Relaxed structures from a DFT study of gaseous ScCl3(CO); name: carbonyltrichloroscandium

They can include metastable forms and fragments. An ion may have rearranged or come apart. Learned potentials proposed many of the starting structures.

The neutral form of ScCl3(CO) (1 C, 3 Cl, 1 O and 1 Sc atoms, singlet), relaxed in ωB97X-D3(BJ):
6
pbc="F F F"
Sc 0.747 0.02 0.535
Cl 1.981 -1.332 -0.826
Cl 0.971 2.284 0.365
Cl -0.316 -0.874 2.343
C -1.237 -0.04 -0.885
O -2.146 -0.058 -1.533

The cation of ScCl3(CO) (1 C, 3 Cl, 1 O and 1 Sc atoms, charge +1, doublet), relaxed in ωB97X-D3(BJ):
6
pbc="F F F"
Sc 0.382 -0.093 0.5
Cl 2.358 -0.637 -0.657
Cl 1.764 1.788 0.205
Cl -0.298 -0.927 2.424
C -1.64 -0.066 -0.927
O -2.565 -0.065 -1.545

The anion of ScCl3(CO) (1 C, 3 Cl, 1 O and 1 Sc atoms, charge -1, doublet), relaxed in ωB97X-D3(BJ):
6
pbc="F F F"
Sc 0.523 0.068 0.29
Cl 2.008 -1.262 -0.985
Cl 1.216 2.346 0.268
Cl 0.016 -0.622 2.497
C -1.376 -0.204 -0.755
O -2.387 -0.325 -1.315

The neutral form of ScCl2(CO) (1 C, 2 Cl, 1 O and 1 Sc atoms, doublet), relaxed in ωB97X-D3(BJ):
5
pbc="F F F"
Sc 0.424 0.401 0.526
Cl 2.57 0.73 -0.268
Cl -0.832 0.936 2.393
C -0.775 -0.74 -0.947
O -1.386 -1.327 -1.704

The cation of ScCl2(CO) (1 C, 2 Cl, 1 O and 1 Sc atoms, charge +1, singlet), relaxed in ωB97X-D3(BJ):
5
pbc="F F F"
Sc 0.331 0.424 1.026
Cl 2.377 -0.127 0.448
Cl -0.473 2.358 0.361
C -0.868 -1.023 -0.524
O -1.367 -1.633 -1.31

The anion of ScCl2(CO) (1 C, 2 Cl, 1 O and 1 Sc atoms, charge -1, triplet), relaxed in ωB97X-D3(BJ):
5
pbc="F F F"
Sc 0.355 0.287 0.335
Cl 2.638 0.74 -0.366
Cl -0.38 1.073 2.513
C -0.934 -0.75 -0.889
O -1.678 -1.35 -1.593
